Relaxed structures from a DFT study of vanadium on B's site in free-standing monolayer h-BN

They can include metastable forms and reference structures, such as a clean host or a free molecule. Learned potentials proposed many of the starting structures, and made any amorphous part.

A slab (B80N81V, charge +2), relaxed in r2SCAN+rVV10:
162
Lattice="22.4948 0 0 -11.2474 19.4811 0 0 0 16" pbc="T T F"
B 10.002 0.003 7.22
B 12.494 0.003 7.22
N 9.998 1.445 7.213
N 12.497 1.445 7.213
B 8.755 2.169 7.235
B 11.248 2.168 7.201
B 13.74 2.169 7.235
N 8.749 3.609 7.219
N 11.248 3.609 7.19
N 13.746 3.609 7.218
B 7.507 4.334 7.243
B 10 4.332 7.193
B 12.495 4.332 7.192
B 14.988 4.334 7.242
N 7.5 5.772 7.218
N 9.998 5.772 7.182
N 12.497 5.772 7.182
N 14.995 5.772 7.217
B 6.256 6.497 7.233
B 8.752 6.494 7.192
B 11.248 6.494 7.177
B 13.743 6.494 7.191
B 16.239 6.497 7.232
N -3.752 7.937 7.243
N 3.752 7.938 7.244
N 6.251 7.936 7.21
N 8.749 7.936 7.188
N 11.247 7.936 7.181
N 13.746 7.936 7.187
N 16.244 7.936 7.209
B -2.503 8.662 7.24
B 2.504 8.662 7.241
B 5.004 8.66 7.217
B 7.501 8.656 7.198
B 9.999 8.655 7.19
B 12.496 8.655 7.19
B 14.994 8.656 7.197
B 17.491 8.66 7.215
N -5 10.1 7.206
N -2.5 10.1 7.212
N 0 10.1 7.217
N 2.501 10.1 7.213
N 5 10.1 7.207
N 7.5 10.1 7.209
N 9.998 10.099 7.215
N 12.497 10.099 7.215
N 14.995 10.1 7.208
B -3.75 10.822 7.207
B -1.25 10.823 7.207
B 1.251 10.823 7.207
B 3.751 10.822 7.208
B 6.25 10.818 7.216
B 8.749 10.815 7.231
B 11.247 10.813 7.239
B 13.746 10.815 7.23
B 16.245 10.818 7.215
N -6.249 12.263 7.242
N -3.75 12.265 7.212
N -1.25 12.265 7.198
N 1.25 12.265 7.198
N 3.75 12.265 7.213
N 6.249 12.263 7.243
B -4.997 12.982 7.241
B -2.499 12.986 7.207
B 0 12.987 7.197
B 2.499 12.986 7.208
B 4.998 12.982 7.241
N -2.501 14.431 7.218
N 0 14.431 7.199
N 2.501 14.431 7.219
B -1.248 15.152 7.209
B 1.249 15.152 7.209
N -1.25 16.596 7.216
N 1.25 16.596 7.216
B -2.494 17.318 7.244
B 0 17.318 7.211
B 2.494 17.318 7.244
N -2.497 18.761 7.247
N 0 18.761 7.211
N 2.497 18.761 7.246
B 7.512 0.004 7.295
B 14.983 0.004 7.294
N 7.501 1.445 7.287
N 14.994 1.445 7.286
B 6.264 2.172 7.342
B 16.231 2.172 7.34
N 6.252 3.609 7.307
N 16.243 3.609 7.305
B 5.014 4.338 7.341
B 17.481 4.338 7.339
N 5.002 5.773 7.285
N 17.493 5.773 7.283
B -1.256 6.505 7.345
B 1.256 6.505 7.346
B 3.76 6.503 7.292
B 18.735 6.503 7.291
N -1.251 7.936 7.274
N 1.251 7.936 7.275
B 0 8.662 7.254
N 8.749 12.263 7.282
N 11.247 12.262 7.303
N 13.746 12.263 7.282
B 7.495 12.974 7.291
B 9.997 12.97 7.337
B 12.498 12.97 7.337
B 15 12.974 7.29
N -5 14.43 7.275
N 5 14.43 7.276
B -6.241 15.141 7.346
B -3.745 15.15 7.255
B 3.746 15.15 7.256
B 6.242 15.141 7.346
N -3.749 16.596 7.277
N 3.749 16.596 7.277
B -4.985 17.316 7.348
B 4.986 17.316 7.347
N 5.005 1.446 7.447
N 17.49 1.446 7.445
N 3.755 3.611 7.446
N 18.74 3.611 7.445
N -2.505 5.778 7.36
N 0 5.775 7.405
N 2.505 5.778 7.361
N -7.496 14.423 7.36
N 7.496 14.423 7.36
N 9.998 14.424 7.443
N 12.497 14.424 7.443
N -6.246 16.593 7.406
N 6.246 16.593 7.406
N -4.991 18.761 7.363
N 4.991 18.761 7.362
B 5.033 0.007 7.461
B 17.462 0.006 7.461
B 3.777 2.181 7.527
B 18.718 2.18 7.526
B 0 4.358 7.533
B 2.522 4.355 7.46
B 19.973 4.355 7.459
B 8.737 15.119 7.459
B 11.247 15.12 7.525
B 13.758 15.119 7.458
B -7.473 17.302 7.533
B 7.473 17.302 7.533
N -1.261 3.63 7.588
N 1.261 3.63 7.589
N -8.734 16.574 7.588
N 8.734 16.574 7.589
N -7.473 18.758 7.59
N 7.474 18.758 7.589
N 2.51 1.449 7.728
N 19.985 1.449 7.728
N 11.247 16.583 7.727
B 2.582 0.011 7.776
B 19.913 0.011 7.776
B 1.3 2.23 7.776
B 21.195 2.23 7.776
B 9.966 17.239 7.776
B 12.529 17.239 7.776
N 0 1.57 8.064
N -9.888 18.696 8.064
N 9.888 18.696 8.064
V 0 0 8.823

A slab (B80N81V, net moment 2 μB), relaxed in r2SCAN+rVV10:
162
Lattice="22.4948 0 0 -11.2474 19.4811 0 0 0 16" pbc="T T F"
V 11.248 19.469 7.022
N 0 1.639 7.83
N -9.854 18.667 7.918
N 9.854 18.668 7.92
B -1.262 2.227 8.191
B 1.262 2.227 8.19
B -9.957 17.271 8.218
B 9.957 17.271 8.219
B -8.706 19.467 8.236
B 8.707 19.467 8.237
N 2.502 1.451 8.265
N 19.993 1.451 8.267
N 11.248 16.579 8.262
B 3.745 2.165 8.502
B 18.75 2.165 8.504
N -1.26 3.64 8.488
N 1.261 3.64 8.488
B 11.248 15.147 8.502
N -8.729 16.568 8.503
N 8.729 16.568 8.503
N -7.476 18.756 8.507
N 7.476 18.756 8.508
B 5.009 0 8.632
B 17.486 0 8.633
N 4.997 1.445 8.616
N 17.499 1.445 8.617
N 3.75 3.609 8.614
N 18.745 3.61 8.616
B -2.506 4.344 8.631
B 0 4.349 8.561
B 2.507 4.344 8.63
N 9.998 14.425 8.618
N 12.497 14.425 8.618
B -8.74 15.136 8.635
B 8.74 15.136 8.635
B -7.488 17.309 8.577
B 7.488 17.309 8.577
B 6.245 2.165 8.727
B 16.25 2.165 8.728
B 4.998 4.328 8.73
B 17.497 4.328 8.732
N 0 5.781 8.731
B 9.999 12.985 8.735
B 12.496 12.985 8.735
N -6.245 16.592 8.735
N 6.245 16.592 8.735
B 7.499 0 8.813
B 14.996 0.001 8.813
N 7.495 1.444 8.799
N 15 1.444 8.799
B 8.746 2.164 8.843
B 13.749 2.164 8.843
N 6.247 3.607 8.757
N 8.747 3.607 8.847
N 13.748 3.607 8.847
N 16.248 3.607 8.759
B 7.497 4.328 8.822
B 14.998 4.328 8.823
N -2.502 5.78 8.766
N 2.503 5.78 8.765
N 4.998 5.771 8.808
N 17.497 5.771 8.81
B -3.751 6.497 8.826
B -1.251 6.499 8.796
B 1.251 6.499 8.796
B 3.751 6.497 8.824
B 11.248 10.821 8.83
N 8.749 12.264 8.811
N 11.248 12.263 8.764
N 13.746 12.264 8.812
B -7.497 12.983 8.827
B 7.497 12.983 8.826
N -7.494 14.423 8.768
N 7.495 14.423 8.767
B -6.247 15.149 8.797
B 6.247 15.149 8.796
B -4.997 17.316 8.792
B 4.997 17.316 8.792
N -4.995 18.76 8.758
N 4.995 18.76 8.758
B 9.998 0.001 8.888
B 12.497 0.001 8.889
N 9.997 1.443 8.874
N 12.498 1.443 8.875
B 11.248 2.164 8.877
N 11.248 3.607 8.875
B 9.997 4.328 8.869
B 12.498 4.328 8.87
N 7.498 5.771 8.852
N 9.998 5.771 8.878
N 12.498 5.771 8.879
N 14.997 5.771 8.854
B 6.248 6.492 8.853
B 8.748 6.492 8.875
B 11.248 6.492 8.883
B 13.747 6.492 8.876
B 16.247 6.492 8.855
N -3.75 7.938 8.892
N -1.25 7.939 8.885
N 1.25 7.939 8.885
N 3.75 7.938 8.89
N 6.249 7.935 8.89
N 8.748 7.935 8.886
N 11.248 7.935 8.883
N 13.747 7.935 8.887
N 16.246 7.935 8.892
B -5 8.658 8.907
B -2.5 8.66 8.913
B 0 8.66 8.911
B 2.5 8.66 8.912
B 5 8.658 8.906
B 7.499 8.657 8.892
B 9.998 8.657 8.879
B 12.497 8.657 8.879
B 14.996 8.657 8.893
N -4.999 10.101 8.929
N 4.999 10.101 8.927
N 7.499 10.1 8.891
N 9.998 10.1 8.858
N 12.497 10.1 8.858
N 14.996 10.1 8.893
B -6.249 10.821 8.907
B -3.75 10.823 8.946
B 3.75 10.823 8.945
B 6.249 10.821 8.906
B 8.749 10.822 8.857
B 13.746 10.822 8.858
N -6.248 12.264 8.891
N -3.749 12.266 8.949
N 3.75 12.266 8.948
N 6.248 12.264 8.89
B -4.999 12.987 8.91
B 4.999 12.987 8.909
N -4.999 14.43 8.882
N 2.5 14.431 8.949
N 4.999 14.43 8.881
B -3.749 15.152 8.905
B 3.75 15.152 8.904
N -3.749 16.595 8.875
N -1.25 16.596 8.936
N 1.25 16.596 8.936
N 3.749 16.595 8.875
B -2.5 17.317 8.898
B 0 17.317 8.93
B 2.5 17.317 8.898
N -2.499 18.76 8.874
N 0 18.76 8.909
N 2.5 18.76 8.874
N -2.5 10.102 8.951
N 0 10.102 8.957
N 2.5 10.102 8.95
B -1.25 10.824 8.965
B 1.25 10.824 8.964
N -1.25 12.267 8.978
N 1.25 12.267 8.977
B -2.5 12.988 8.962
B 0 12.988 8.979
B 2.5 12.988 8.961
N -2.5 14.431 8.95
N 0 14.432 8.972
B -1.25 15.153 8.956
B 1.25 15.153 8.955

A slab (B80N81V, charge +1, net moment 1 μB), relaxed in r2SCAN+rVV10:
162
Lattice="22.4948 0 0 -11.2474 19.4811 0 0 0 16" pbc="T T F"
B 10.001 0.002 7.199
B 12.495 0.002 7.201
N 9.998 1.444 7.2
N 12.497 1.444 7.202
B 8.752 2.167 7.227
B 11.248 2.167 7.192
B 13.743 2.167 7.231
N 8.749 3.609 7.216
N 11.248 3.608 7.187
N 13.746 3.609 7.22
B 7.503 4.332 7.243
B 9.999 4.331 7.191
B 12.496 4.331 7.193
B 14.992 4.332 7.248
N 7.5 5.772 7.215
N 9.998 5.772 7.183
N 12.497 5.772 7.185
N 14.995 5.772 7.22
B 6.253 6.495 7.226
B 8.75 6.494 7.191
B 11.248 6.494 7.18
B 13.745 6.494 7.194
B 16.242 6.495 7.231
N -3.751 7.938 7.224
N -1.25 7.938 7.246
N 1.251 7.938 7.245
N 3.752 7.938 7.221
N 6.25 7.936 7.198
N 8.749 7.936 7.186
N 11.248 7.936 7.184
N 13.746 7.936 7.189
N 16.245 7.936 7.202
B -2.502 8.661 7.214
B 0 8.661 7.222
B 2.502 8.661 7.212
B 5.002 8.659 7.198
B 7.5 8.657 7.191
B 9.999 8.656 7.193
B 12.497 8.656 7.194
B 14.995 8.657 7.194
B 17.493 8.659 7.201
N -5 10.101 7.186
N -2.5 10.101 7.18
N 0 10.101 7.179
N 2.5 10.101 7.179
N 5 10.101 7.184
N 7.5 10.1 7.201
N 9.998 10.1 7.219
N 12.497 10.1 7.22
N 14.996 10.1 7.203
B -3.75 10.822 7.179
B -1.25 10.823 7.17
B 1.25 10.823 7.17
B 3.75 10.822 7.178
B 6.249 10.819 7.2
B 8.749 10.818 7.231
B 11.248 10.817 7.248
B 13.746 10.818 7.231
B 16.246 10.819 7.201
N -6.248 12.263 7.225
N -3.75 12.265 7.18
N -1.25 12.266 7.158
N 1.25 12.266 7.158
N 3.75 12.265 7.181
N 6.248 12.263 7.225
B -4.998 12.984 7.215
B -2.499 12.987 7.17
B 0 12.987 7.156
B 2.499 12.987 7.171
B 4.998 12.984 7.216
N -4.998 14.429 7.247
N -2.5 14.43 7.18
N 0 14.431 7.158
N 2.5 14.431 7.182
N 4.999 14.429 7.25
B -3.746 15.15 7.223
B -1.249 15.152 7.17
B 1.249 15.152 7.172
B 3.747 15.15 7.226
N -3.748 16.595 7.246
N -1.249 16.596 7.18
N 1.25 16.596 7.181
B -2.496 17.317 7.213
B 0 17.317 7.179
B 2.496 17.317 7.216
N -2.497 18.761 7.222
N 0 18.761 7.186
N 2.497 18.761 7.226
B 7.509 0.003 7.278
B 14.986 0.003 7.284
N 7.5 1.445 7.278
N 14.995 1.445 7.284
B 6.258 2.17 7.345
N 6.252 3.609 7.31
N 16.243 3.609 7.316
B 5.008 4.334 7.344
N -2.505 5.78 7.349
N 2.505 5.78 7.345
N 5.001 5.772 7.277
N 17.494 5.772 7.283
B -1.254 6.503 7.327
B 1.254 6.503 7.325
B 3.757 6.501 7.277
B 18.738 6.501 7.281
N 8.749 12.263 7.283
N 11.248 12.262 7.316
N 13.746 12.263 7.283
B 7.496 12.977 7.283
B 14.999 12.977 7.282
N -7.494 14.421 7.349
B -6.242 15.144 7.328
B 6.243 15.144 7.331
N 3.748 16.595 7.25
B -4.989 17.315 7.326
B 4.989 17.315 7.332
N -4.989 18.76 7.346
B 16.237 2.17 7.351
B 17.487 4.334 7.35
N 0 5.779 7.39
B 9.998 12.976 7.351
B 12.497 12.976 7.35
N 7.494 14.421 7.352
N -6.243 16.592 7.391
N 6.243 16.591 7.396
N 4.989 18.76 7.352
B 5.029 0.005 7.464
B 17.466 0.005 7.47
N 5.005 1.446 7.46
N 17.49 1.446 7.467
N 3.755 3.611 7.46
N 18.74 3.611 7.466
B 0 4.356 7.539
B 2.519 4.353 7.463
B 19.977 4.353 7.467
N 9.998 14.423 7.467
N 12.497 14.423 7.466
B 8.737 15.124 7.47
B 13.758 15.124 7.467
B -7.475 17.303 7.54
B 7.475 17.303 7.545
B 3.768 2.175 7.56
B 18.727 2.175 7.566
N -1.264 3.638 7.605
N 1.264 3.638 7.602
B 11.248 15.13 7.566
N -8.728 16.567 7.605
N 8.729 16.567 7.609
N -7.465 18.756 7.603
N 7.465 18.756 7.609
B 2.582 0.001 7.835
B 19.913 0.001 7.84
N 2.512 1.45 7.781
N 19.983 1.45 7.786
B -1.292 2.235 7.837
B 1.292 2.235 7.835
N 11.248 16.58 7.786
B -9.957 17.245 7.838
B 9.958 17.245 7.84
N 0.001 1.616 8.141
N -9.847 18.673 8.141
N 9.848 18.673 8.145
V 0.001 0.001 8.844

A slab (B80N81V, charge +1, net moment 1 μB), relaxed in HSE06:
162
Lattice="22.4557 0 0 -11.2278 19.4472 0 0 0 16" pbc="T T F"
B 9.983 0.002 7.201
B 12.473 0.002 7.202
N 9.981 1.442 7.201
N 12.475 1.442 7.201
B 8.736 2.164 7.229
B 11.228 2.163 7.192
B 13.72 2.164 7.23
N 8.734 3.602 7.217
N 11.228 3.602 7.185
N 13.722 3.602 7.218
B 7.49 4.324 7.244
B 9.982 4.323 7.19
B 12.474 4.323 7.19
B 14.966 4.324 7.246
N 7.487 5.762 7.216
N 9.981 5.762 7.18
N 12.475 5.762 7.181
N 14.969 5.762 7.217
B 6.242 6.484 7.228
B 8.735 6.483 7.189
B 11.228 6.482 7.176
B 13.721 6.483 7.19
B 16.214 6.484 7.229
N -3.745 7.925 7.224
N -1.248 7.924 7.248
N 1.248 7.924 7.248
N 3.745 7.925 7.224
N 6.239 7.922 7.199
N 8.734 7.922 7.184
N 11.228 7.922 7.18
N 13.722 7.922 7.184
N 16.217 7.922 7.2
B -2.497 8.646 7.215
B 0 8.646 7.224
B 2.497 8.646 7.214
B 4.993 8.644 7.199
B 7.487 8.642 7.19
B 9.981 8.641 7.189
B 12.475 8.641 7.189
B 14.969 8.642 7.191
B 17.462 8.644 7.2
N -4.991 10.083 7.185
N -2.496 10.083 7.181
N 0 10.083 7.182
N 2.496 10.083 7.181
N 4.991 10.083 7.185
N 7.486 10.083 7.2
N 9.981 10.082 7.216
N 12.475 10.082 7.216
N 14.969 10.083 7.199
B -3.743 10.803 7.18
B -1.248 10.805 7.172
B 1.248 10.805 7.172
B 3.744 10.803 7.18
B 6.238 10.801 7.2
B 8.734 10.8 7.228
B 11.228 10.798 7.244
B 13.722 10.8 7.228
B 16.217 10.801 7.2
N -6.237 12.242 7.224
N -3.743 12.244 7.181
N -1.248 12.244 7.16
N 1.248 12.244 7.16
N 3.743 12.244 7.182
N 6.237 12.242 7.225
B -4.989 12.961 7.215
B -2.495 12.964 7.172
B 0 12.965 7.158
B 2.495 12.964 7.173
B 4.989 12.961 7.216
N -4.99 14.404 7.249
N -2.495 14.406 7.183
N 0 14.406 7.161
N 2.495 14.405 7.184
B -3.74 15.124 7.225
B -1.247 15.126 7.173
B 1.247 15.126 7.174
B 3.74 15.124 7.227
N -3.741 16.566 7.249
N -1.247 16.567 7.183
N 1.247 16.567 7.183
B -2.492 17.287 7.216
B 0 17.287 7.182
B 2.492 17.287 7.218
N -2.492 18.728 7.226
N 0 18.728 7.187
N 2.493 18.728 7.227
B 7.496 0.003 7.282
B 14.96 0.003 7.284
N 7.487 1.442 7.282
N 14.969 1.442 7.283
B 6.247 2.166 7.349
N 6.241 3.603 7.314
N 16.215 3.603 7.315
B 5 4.327 7.348
B 17.456 4.327 7.35
N -2.501 5.77 7.35
N 2.501 5.77 7.349
N 4.993 5.762 7.28
N 17.463 5.762 7.281
B -1.251 6.491 7.329
B 1.251 6.491 7.328
B 3.75 6.49 7.28
B 18.705 6.49 7.281
N 8.734 12.242 7.281
N 11.228 12.241 7.313
N 13.722 12.242 7.28
B 7.483 12.954 7.282
B 9.98 12.954 7.349
B 12.475 12.954 7.348
B 14.973 12.954 7.281
N -7.481 14.396 7.349
N 4.99 14.404 7.251
B -6.232 15.118 7.329
B 6.232 15.118 7.332
N 3.741 16.566 7.251
B -4.98 17.285 7.33
B 4.98 17.285 7.332
B 16.209 2.166 7.351
N 0 5.769 7.393
N 7.481 14.396 7.352
N -6.232 16.563 7.394
N 6.232 16.563 7.397
N -4.98 18.728 7.351
N 4.98 18.728 7.353
B 5.02 0.005 7.468
B 17.436 0.004 7.471
N 4.996 1.444 7.466
N 17.46 1.444 7.469
N 3.749 3.605 7.466
N 18.707 3.605 7.467
B 0 4.348 7.542
B 2.514 4.345 7.467
B 19.942 4.345 7.468
N 9.98 14.398 7.467
N 12.475 14.398 7.465
B 8.722 15.098 7.47
B 13.734 15.098 7.467
B -7.462 17.273 7.542
B 7.462 17.273 7.546
B 3.761 2.172 7.567
B 18.695 2.171 7.569
N -1.262 3.632 7.607
N 1.262 3.632 7.607
B 11.228 15.104 7.567
N -8.714 16.539 7.606
N 8.713 16.539 7.61
N -7.452 18.724 7.607
N 7.452 18.724 7.611
B 2.578 0.001 7.84
B 19.878 0.001 7.845
N 2.508 1.448 7.788
N 19.948 1.448 7.791
B -1.29 2.232 7.841
B 1.29 2.232 7.84
N 11.228 16.551 7.789
B -9.94 17.214 7.84
B 9.94 17.214 7.844
N -9.831 18.641 8.15
N 0 1.614 8.152
N 9.83 18.64 8.157
V 0.002 0.001 8.842

A slab (B80N81V, net moment 2 μB), relaxed in HSE06:
162
Lattice="22.4557 0 0 -11.2278 19.4472 0 0 0 16" pbc="T T F"
V 0 0.003 6.998
N 0 1.627 7.842
N -9.82 18.633 7.869
N 9.822 18.634 7.874
B -1.263 2.22 8.189
B 1.263 2.219 8.19
N 11.228 16.555 8.238
B -9.936 17.245 8.193
B 9.936 17.246 8.196
B -8.683 19.428 8.209
B 8.683 19.429 8.212
N 2.502 1.446 8.25
N 19.954 1.447 8.25
B 3.74 2.16 8.495
B 18.715 2.16 8.493
N -1.259 3.631 8.479
N 1.259 3.631 8.48
B 11.228 15.126 8.485
N -8.713 16.541 8.493
N 8.713 16.541 8.496
N -7.458 18.723 8.501
N 7.458 18.723 8.504
B 5.003 -0.001 8.635
B 17.453 0 8.636
N 4.99 1.442 8.616
N 17.466 1.442 8.615
N 3.744 3.602 8.608
N 18.711 3.602 8.605
B -2.503 4.336 8.619
B 0 4.338 8.553
B 2.503 4.335 8.621
N 9.981 14.403 8.607
N 12.475 14.403 8.605
B -8.725 15.112 8.627
B 8.725 15.113 8.631
B -7.473 17.279 8.573
B 7.473 17.279 8.577
B 6.235 2.161 8.733
B 16.221 2.161 8.731
B 4.989 4.32 8.728
B 17.466 4.32 8.724
N 0 5.769 8.72
B 9.981 12.966 8.727
B 12.474 12.966 8.724
N -6.233 16.563 8.741
N 6.233 16.563 8.745
B 7.487 0.001 8.83
B 14.969 0.001 8.831
N 7.483 1.441 8.812
N 14.973 1.441 8.811
N 6.237 3.601 8.76
N 16.218 3.601 8.757
B 7.484 4.321 8.827
B 14.972 4.321 8.823
N -2.498 5.769 8.754
N 2.498 5.769 8.757
N 4.99 5.761 8.806
N 17.466 5.761 8.8
B -3.745 6.486 8.816
B -1.249 6.486 8.787
B 1.249 6.486 8.788
B 3.745 6.485 8.821
B 16.218 6.481 8.848
B 11.228 10.805 8.823
N 8.734 12.245 8.808
N 11.228 12.244 8.754
N 13.722 12.245 8.804
B -7.484 12.961 8.823
B 7.484 12.962 8.829
N -7.481 14.399 8.765
N 7.482 14.399 8.77
B -6.236 15.123 8.802
B 6.236 15.123 8.807
B -4.988 17.286 8.805
B 4.988 17.286 8.809
N -4.985 18.727 8.771
N 4.985 18.727 8.773
B 9.98 0.001 8.914
B 12.475 0.001 8.914
N 9.979 1.441 8.895
N 12.476 1.441 8.895
B 8.731 2.161 8.858
B 11.228 2.161 8.895
B 13.725 2.161 8.856
N 8.732 3.601 8.857
N 11.228 3.601 8.887
N 13.724 3.601 8.854
B 9.98 4.321 8.879
B 12.476 4.321 8.877
N 7.485 5.761 8.855
N 9.98 5.762 8.882
N 12.476 5.762 8.88
N 14.971 5.761 8.85
B 6.237 6.481 8.854
B 8.732 6.482 8.878
B 11.228 6.482 8.884
B 13.723 6.482 8.874
N -3.744 7.924 8.884
N -1.248 7.924 8.88
N 1.248 7.924 8.882
N 3.744 7.924 8.89
N 6.238 7.922 8.892
N 8.733 7.923 8.886
N 11.228 7.923 8.88
N 13.723 7.923 8.881
N 16.218 7.922 8.885
B -4.991 8.643 8.901
B -2.496 8.644 8.909
B 0 8.644 8.911
B 2.496 8.644 8.914
B 4.991 8.643 8.908
B 7.486 8.643 8.893
B 9.98 8.643 8.876
B 12.475 8.643 8.874
B 14.97 8.643 8.887
N -4.991 10.083 8.927
N 4.991 10.083 8.935
N 7.486 10.084 8.893
N 9.981 10.084 8.853
N 12.475 10.084 8.851
N 14.97 10.084 8.886
B -6.238 10.803 8.904
B 6.238 10.803 8.912
B 8.734 10.805 8.855
B 13.722 10.805 8.85
N -6.237 12.243 8.891
N 6.238 12.243 8.898
B -4.99 12.964 8.918
B 4.991 12.965 8.924
N -4.99 14.405 8.893
N 4.99 14.405 8.898
B -3.743 15.126 8.923
B 3.743 15.126 8.928
N -3.742 16.566 8.896
N 3.743 16.567 8.899
B -2.495 17.287 8.924
B 2.495 17.287 8.926
N -2.495 18.728 8.899
N 0 18.728 8.939
N 2.495 18.728 8.9
N -2.495 10.084 8.955
N 0 10.084 8.965
N 2.496 10.084 8.959
B -3.743 10.804 8.95
B -1.248 10.804 8.975
B 1.248 10.804 8.977
B 3.743 10.804 8.956
N -3.743 12.244 8.959
N -1.248 12.245 8.996
N 1.248 12.245 8.998
N 3.743 12.245 8.965
B -2.496 12.965 8.979
B 0 12.965 9.002
B 2.496 12.965 8.983
N -2.496 14.406 8.973
N 0 14.406 9.001
N 2.496 14.406 8.977
B -1.248 15.126 8.983
B 1.248 15.126 8.985
N -1.248 16.567 8.967
N 1.248 16.567 8.968
B 0 17.287 8.961

A slab (B80N81V, charge +2), relaxed in HSE06:
162
Lattice="22.4557 0 0 -11.2278 19.4472 0 0 0 16" pbc="T T F"
N 11.228 3.602 7.241
B 9.983 4.324 7.24
B 12.472 4.324 7.241
N 9.981 5.762 7.229
N 12.475 5.762 7.229
B 8.737 6.483 7.238
B 11.228 6.482 7.224
B 13.719 6.483 7.239
N 8.734 7.922 7.236
N 11.228 7.922 7.227
N 13.722 7.922 7.236
B 9.982 8.639 7.237
B 12.474 8.639 7.237
B 14.967 8.641 7.25
B 7.5 0.004 7.347
B 9.985 0.003 7.286
B 12.471 0.003 7.288
N 7.489 1.443 7.331
N 9.981 1.442 7.271
N 12.475 1.442 7.272
N 14.967 1.443 7.335
B 8.741 2.166 7.284
B 11.228 2.164 7.257
B 13.715 2.166 7.287
N 6.242 3.604 7.341
N 8.735 3.603 7.264
N 13.721 3.603 7.267
N 16.214 3.604 7.345
B 7.495 4.327 7.284
B 14.961 4.327 7.287
N 4.994 5.763 7.326
N 7.488 5.763 7.262
N 14.968 5.763 7.263
N 17.462 5.764 7.328
B 3.754 6.493 7.341
B 6.246 6.486 7.279
B 16.21 6.486 7.28
B 18.702 6.493 7.342
N -3.745 7.924 7.305
N -1.249 7.923 7.343
N 1.249 7.923 7.343
N 3.746 7.924 7.305
N 6.24 7.923 7.264
N 16.216 7.923 7.263
B -2.499 8.647 7.312
B 0 8.648 7.33
B 2.499 8.647 7.313
B 4.995 8.645 7.279
B 7.489 8.641 7.251
B 17.461 8.645 7.277
N -4.991 10.083 7.275
N -2.496 10.083 7.294
N 0 10.083 7.306
N 2.496 10.083 7.297
N 4.992 10.083 7.278
N 7.486 10.082 7.265
N 9.981 10.081 7.262
N 12.475 10.081 7.261
N 14.969 10.082 7.263
B -3.744 10.803 7.286
B -1.248 10.805 7.298
B 1.248 10.805 7.299
B 3.744 10.803 7.289
B 6.239 10.798 7.281
B 8.733 10.795 7.281
B 11.228 10.793 7.283
B 13.723 10.795 7.279
B 16.217 10.798 7.277
N -6.238 12.241 7.306
N -3.743 12.244 7.296
N -1.248 12.244 7.296
N 1.248 12.244 7.298
N 3.744 12.244 7.3
N 6.238 12.241 7.31
N 8.733 12.24 7.329
N 11.228 12.24 7.341
N 13.722 12.24 7.327
B 7.482 12.949 7.346
B 14.974 12.949 7.342
B -4.988 12.959 7.314
B -2.494 12.963 7.3
B 0 12.965 7.298
B 2.495 12.963 7.303
B 4.988 12.959 7.319
N -4.991 14.404 7.347
N -2.496 14.406 7.31
N 0 14.406 7.301
N 2.496 14.406 7.314
B -3.738 15.123 7.335
B -1.246 15.125 7.304
B 1.246 15.125 7.306
B 3.738 15.123 7.339
N -3.742 16.567 7.349
N -1.247 16.567 7.304
N 1.248 16.567 7.306
B -2.489 17.287 7.32
B 0 17.288 7.296
B 2.489 17.287 7.324
N -2.492 18.728 7.313
N 0 18.728 7.286
N 2.492 18.728 7.316
B 14.955 0.005 7.351
B 6.256 2.17 7.375
B 16.2 2.17 7.38
B 5.007 4.332 7.372
B 17.449 4.332 7.376
N -2.501 5.769 7.405
N 2.501 5.769 7.404
B -1.254 6.495 7.399
B 1.254 6.495 7.398
B 9.98 12.945 7.375
B 12.476 12.945 7.374
N -7.482 14.397 7.407
N 4.991 14.404 7.352
N 7.482 14.397 7.411
B -6.229 15.113 7.402
B 6.23 15.113 7.407
N 3.742 16.567 7.354
B -4.976 17.285 7.404
B 4.976 17.285 7.409
N -4.981 18.728 7.409
N 4.981 18.728 7.415
B 5.027 0.008 7.49
B 17.429 0.008 7.496
N 4.997 1.444 7.47
N 17.458 1.444 7.476
B 3.775 2.179 7.54
B 18.681 2.179 7.545
N 3.75 3.605 7.468
N 18.706 3.606 7.472
B 2.52 4.349 7.487
B 19.936 4.349 7.489
N 0 5.765 7.451
N 9.98 14.397 7.472
N 12.476 14.397 7.47
B 8.722 15.09 7.493
B 11.228 15.088 7.543
B 13.734 15.09 7.49
N -6.235 16.564 7.455
N 6.235 16.564 7.461
N -1.259 3.623 7.609
N 1.259 3.623 7.607
B 0 4.352 7.56
N -8.72 16.545 7.61
N 8.72 16.545 7.614
B -7.458 17.271 7.563
B 7.459 17.271 7.568
N -7.461 18.726 7.61
N 7.461 18.726 7.615
N 2.507 1.447 7.723
N 19.949 1.447 7.727
N 11.228 16.552 7.726
B 2.583 0.016 7.772
B 19.873 0.016 7.776
B 1.306 2.229 7.77
B 21.15 2.229 7.773
B 9.951 17.202 7.776
B 12.506 17.202 7.773
N 0.001 1.557 8.048
N -9.88 18.669 8.049
N 9.881 18.669 8.051
V 0.001 0.001 8.776
